Relaxed crystal structures

Li7Mn16O32 (P1), relaxed in r2SCAN+U:
{"group": "P1", "cell": {"a": 8.095, "b": 8.204, "c": 10.141, "alpha": 112.92, "beta": 112.85, "gamma": 90.53}, "sites": [["Li", "1a", 0, 0, 0], ["Li", "1a", 0.1263, 0.6204, 0.7504], ["Li", "1a", 0.2515, 0.7542, 0.4978], ["Li", "1a", 0.3735, 0.3699, 0.2486], ["Li", "1a", 0.6296, 0.1188, 0.7547], ["Li", "1a", 0.759, 0.2496, 0.5022], ["Li", "1a", 0.8767, 0.8636, 0.2442], ["Mn", "1a", 0.0661, 0.3046, 0.879], ["Mn", "1a", 0.07, 0.312, 0.3842], ["Mn", "1a", 0.1873, 0.682, 0.1157], ["Mn", "1a", 0.2022, 0.1882, 0.6369], ["Mn", "1a", 0.3181, 0.0644, 0.8825], ["Mn", "1a", 0.317, 0.0546, 0.38], ["Mn", "1a", 0.4388, 0.9354, 0.1254], ["Mn", "1a", 0.441, 0.4366, 0.6246], ["Mn", "1a", 0.5621, 0.8072, 0.3669], ["Mn", "1a", 0.5648, 0.8142, 0.8699], ["Mn", "1a", 0.6951, 0.1869, 0.1322], ["Mn", "1a", 0.681, 0.6822, 0.6127], ["Mn", "1a", 0.8169, 0.5632, 0.3689], ["Mn", "1a", 0.8103, 0.5515, 0.8641], ["Mn", "1a", 0.94, 0.9331, 0.6219], ["Mn", "1a", 0.9416, 0.4344, 0.1257], ["O", "1a", 0.0393, 0.5623, 0.3511], ["O", "1a", 0.0428, 0.5262, 0.8643], ["O", "1a", 0.0861, 0.0773, 0.8816], ["O", "1a", 0.0993, 0.0668, 0.4144], ["O", "1a", 0.1693, 0.4371, 0.1064], ["O", "1a", 0.1969, 0.9624, 0.6548], ["O", "1a", 0.2028, 0.4147, 0.6189], ["O", "1a", 0.2051, 0.9187, 0.1243], ["O", "1a", 0.294, 0.2864, 0.8629], ["O", "1a", 0.3347, 0.8366, 0.8981], ["O", "1a", 0.3147, 0.301, 0.3968], ["O", "1a", 0.336, 0.8209, 0.3736], ["O", "1a", 0.4394, 0.1618, 0.1099], ["O", "1a", 0.4332, 0.2119, 0.6384], ["O", "1a", 0.4382, 0.7147, 0.1433], ["O", "1a", 0.4482, 0.6586, 0.6084], ["O", "1a", 0.5476, 0.0485, 0.8787], ["O", "1a", 0.5474, 0.0353, 0.3557], ["O", "1a", 0.568, 0.5708, 0.8468], ["O", "1a", 0.5838, 0.5787, 0.3823], ["O", "1a", 0.6752, 0.9552, 0.1278], ["O", "1a", 0.6785, 0.4555, 0.6275], ["O", "1a", 0.6861, 0.9074, 0.5959], ["O", "1a", 0.7189, 0.4289, 0.1462], ["O", "1a", 0.7954, 0.7912, 0.3677], ["O", "1a", 0.7843, 0.8011, 0.8332], ["O", "1a", 0.8375, 0.3413, 0.3842], ["O", "1a", 0.8443, 0.3079, 0.9004], ["O", "1a", 0.9161, 0.69, 0.6008], ["O", "1a", 0.9395, 0.6545, 0.0995], ["O", "1a", 0.9487, 0.2149, 0.1525], ["O", "1a", 0.9659, 0.1787, 0.6484]]}
